Relaxed structures from a DFT study of the Σ9 (221)[1-10] symmetric tilt grain boundary in fcc Ir

They can include metastable forms and reference structures, such as a clean host or a free molecule. Learned potentials proposed many of the starting structures, and made any amorphous part.

One form of the boundary (Ir38), relaxed in r2SCAN:
{"group": "Pnnm", "cell": {"a": 8.156, "b": 24.958, "c": 2.719}, "sites": [["Ir", "2a", 0, 0, 0], ["Ir", "4g", 0.007, 0.7282, 0], ["Ir", "4g", 0.0553, 0.4494, 0.5], ["Ir", "4g", 0.0606, 0.819, 0.5], ["Ir", "4g", 0.1103, 0.1026, 0], ["Ir", "4g", 0.111, 0.6276, 0], ["Ir", "4g", 0.1664, 0.9225, 0.5], ["Ir", "4g", 0.1669, 0.3463, 0.5], ["Ir", "4g", 0.2247, 0.5255, 0], ["Ir", "4g", 0.2257, 0.2033, 0]]}

One form of the boundary (Ir38), relaxed in r2SCAN:
{"group": "Pbam", "cell": {"a": 8.156, "b": 25.176, "c": 2.719}, "sites": [["Ir", "2c", 0, 0.5, 0], ["Ir", "4g", 0.0543, 0.051, 0], ["Ir", "4g", 0.1117, 0.3988, 0], ["Ir", "4g", 0.1697, 0.1529, 0], ["Ir", "4g", 0.2165, 0.2939, 0], ["Ir", "4h", 0.0071, 0.2267, 0.5], ["Ir", "4h", 0.0548, 0.675, 0.5], ["Ir", "4h", 0.1125, 0.8711, 0.5], ["Ir", "4h", 0.1678, 0.5753, 0.5], ["Ir", "4h", 0.2221, 0.9738, 0.5]]}

The boundary's supercell (Ir152), relaxed in r2SCAN:
152
Lattice="5.4376 8.1564 0 -5.4376 8.1564 0 0 0 24.9579" pbc="T T T"
Ir -3.397 7.95 0.028
Ir -0.678 7.95 0.028
Ir 4.76 7.95 0.029
Ir 2.041 7.95 0.028
Ir 0.681 2.039 0.664
Ir -2.037 10.195 0.664
Ir 0.681 10.195 0.664
Ir 3.4 10.195 0.664
Ir -0.678 4.285 1.3
Ir 2.041 4.285 1.3
Ir -0.678 12.441 1.3
Ir 2.041 12.441 1.3
Ir -2.037 6.571 1.93
Ir 0.681 6.571 1.93
Ir 3.4 6.571 1.93
Ir 0.681 14.727 1.93
Ir -3.397 8.84 2.599
Ir -0.678 8.84 2.599
Ir 2.041 8.84 2.599
Ir 4.76 8.84 2.599
Ir 0.681 2.938 3.229
Ir -2.038 11.094 3.229
Ir 0.681 11.094 3.228
Ir 3.4 11.094 3.229
Ir -3.397 5.212 3.846
Ir -0.678 5.212 3.847
Ir 2.041 5.212 3.846
Ir -0.678 13.369 3.846
Ir -4.757 7.478 4.5
Ir -2.038 7.478 4.5
Ir 0.681 7.478 4.5
Ir 3.4 7.478 4.5
Ir -0.679 1.544 5.183
Ir -3.398 9.7 5.183
Ir -0.679 9.7 5.184
Ir 2.04 9.699 5.184
Ir -2.038 3.879 5.739
Ir 0.681 3.879 5.739
Ir -2.038 12.035 5.738
Ir 0.681 12.035 5.738
Ir -3.398 6.061 6.358
Ir -0.679 6.061 6.358
Ir 2.04 6.061 6.358
Ir -0.679 14.217 6.358
Ir 0.679 1.983 7.45
Ir -2.04 10.139 7.45
Ir 0.679 10.139 7.45
Ir 3.398 10.139 7.45
Ir -3.399 7.957 8.068
Ir -0.681 7.957 8.068
Ir 2.038 7.957 8.068
Ir 4.757 7.957 8.07
Ir -2.04 5.622 8.624
Ir 0.679 5.622 8.624
Ir 3.398 5.622 8.625
Ir 0.679 13.779 8.625
Ir -0.681 3.4 9.308
Ir 2.038 3.4 9.308
Ir -0.681 11.556 9.308
Ir 2.038 11.556 9.308
Ir 0.678 1.134 9.961
Ir -2.041 9.291 9.961
Ir 0.678 9.291 9.961
Ir 3.397 9.291 9.961
Ir -3.4 7.016 10.579
Ir -0.681 7.016 10.579
Ir 2.038 7.016 10.579
Ir -0.681 15.173 10.579
Ir -2.041 4.762 11.208
Ir 0.678 4.762 11.208
Ir -2.041 12.919 11.209
Ir 0.678 12.919 11.209
Ir -0.681 2.493 11.877
Ir -3.4 10.649 11.878
Ir -0.681 10.65 11.878
Ir 2.037 10.65 11.878
Ir -4.76 8.363 12.507
Ir -2.041 8.363 12.507
Ir 0.678 8.363 12.507
Ir 3.397 8.363 12.507
Ir -3.4 6.117 13.143
Ir -0.681 6.117 13.143
Ir 2.037 6.117 13.143
Ir -0.681 14.274 13.143
Ir -2.041 3.872 13.779
Ir 0.678 3.872 13.779
Ir -2.041 12.028 13.779
Ir 0.678 12.028 13.779
Ir -0.681 1.585 14.409
Ir -3.4 9.742 14.409
Ir -0.681 9.742 14.409
Ir 2.037 9.742 14.409
Ir -4.76 7.473 15.078
Ir -2.041 7.473 15.078
Ir 0.678 7.473 15.078
Ir 3.397 7.473 15.078
Ir -3.4 5.219 15.708
Ir -0.681 5.219 15.707
Ir 2.038 5.219 15.708
Ir -0.681 13.375 15.708
Ir 0.678 2.944 16.325
Ir -2.041 11.1 16.325
Ir 0.678 11.1 16.326
Ir 3.397 11.101 16.325
Ir -3.4 8.835 16.978
Ir -0.681 8.835 16.979
Ir 2.038 8.835 16.979
Ir 4.757 8.835 16.978
Ir -2.04 6.613 17.663
Ir 0.679 6.613 17.663
Ir 3.398 6.613 17.662
Ir 0.679 14.768 17.662
Ir -0.681 4.278 18.217
Ir 2.038 4.278 18.217
Ir -0.681 12.434 18.218
Ir 2.038 12.434 18.218
Ir 0.679 2.096 18.837
Ir -2.04 10.252 18.837
Ir 0.679 10.252 18.837
Ir 3.398 10.252 18.837
Ir -3.398 6.174 19.929
Ir -0.679 6.174 19.929
Ir 2.04 6.174 19.929
Ir -0.679 14.33 19.929
Ir -4.757 8.356 20.548
Ir -2.038 8.355 20.547
Ir 0.681 8.355 20.547
Ir 3.399 8.355 20.547
Ir -0.679 2.534 21.104
Ir -3.398 10.691 21.103
Ir -0.679 10.691 21.103
Ir 2.04 10.691 21.103
Ir -2.038 4.756 21.787
Ir 0.681 4.757 21.787
Ir -2.038 12.913 21.787
Ir 0.681 12.913 21.787
Ir -3.397 7.022 22.44
Ir -0.678 7.022 22.44
Ir 2.041 7.022 22.44
Ir -0.678 15.179 22.44
Ir 0.681 1.14 23.058
Ir -2.038 9.297 23.058
Ir 0.681 9.297 23.058
Ir 3.4 9.297 23.058
Ir -0.678 3.394 23.687
Ir 2.041 3.394 23.688
Ir -0.678 11.551 23.687
Ir 2.041 11.551 23.687
Ir -2.037 5.663 24.357
Ir 0.681 5.663 24.357
Ir 3.4 5.663 24.357
Ir 0.681 13.82 24.356

The cleaved cell (Ir38), relaxed in r2SCAN:
38
Lattice="2.7188 0 0 0 8.1564 0 0 0 37.9579" pbc="T T F"
Ir 0.678 1.945 7.106
Ir 2.037 7.927 7.692
Ir 0.678 5.708 8.308
Ir 2.037 3.44 8.813
Ir 0.678 1.148 9.563
Ir 2.037 7.007 10.209
Ir 0.678 4.742 10.805
Ir 2.037 2.489 11.464
Ir 0.678 0.22 12.081
Ir 2.037 6.124 12.751
Ir 0.678 3.884 13.369
Ir 2.037 1.595 14.007
Ir 0.678 7.476 14.677
Ir 2.037 5.221 15.297
Ir 0.678 2.953 15.924
Ir 2.037 0.689 16.567
Ir 0.678 6.623 17.261
Ir 2.037 4.28 17.824
Ir 0.678 2.099 18.432
Ir 2.037 6.177 19.526
Ir 0.678 0.202 20.134
Ir 2.037 2.545 20.697
Ir 0.678 4.767 21.391
Ir 2.037 7.031 22.034
Ir 0.678 1.143 22.661
Ir 2.037 3.398 23.281
Ir 0.678 5.673 23.951
Ir 2.037 7.962 24.589
Ir 0.678 2.045 25.207
Ir 2.037 4.298 25.877
Ir 0.678 6.567 26.494
Ir 2.037 0.664 27.153
Ir 0.678 2.929 27.749
Ir 2.037 5.226 28.395
Ir 0.678 7.519 29.145
Ir 2.037 1.63 29.649
Ir 0.678 3.849 30.266
Ir 2.037 6.024 30.852
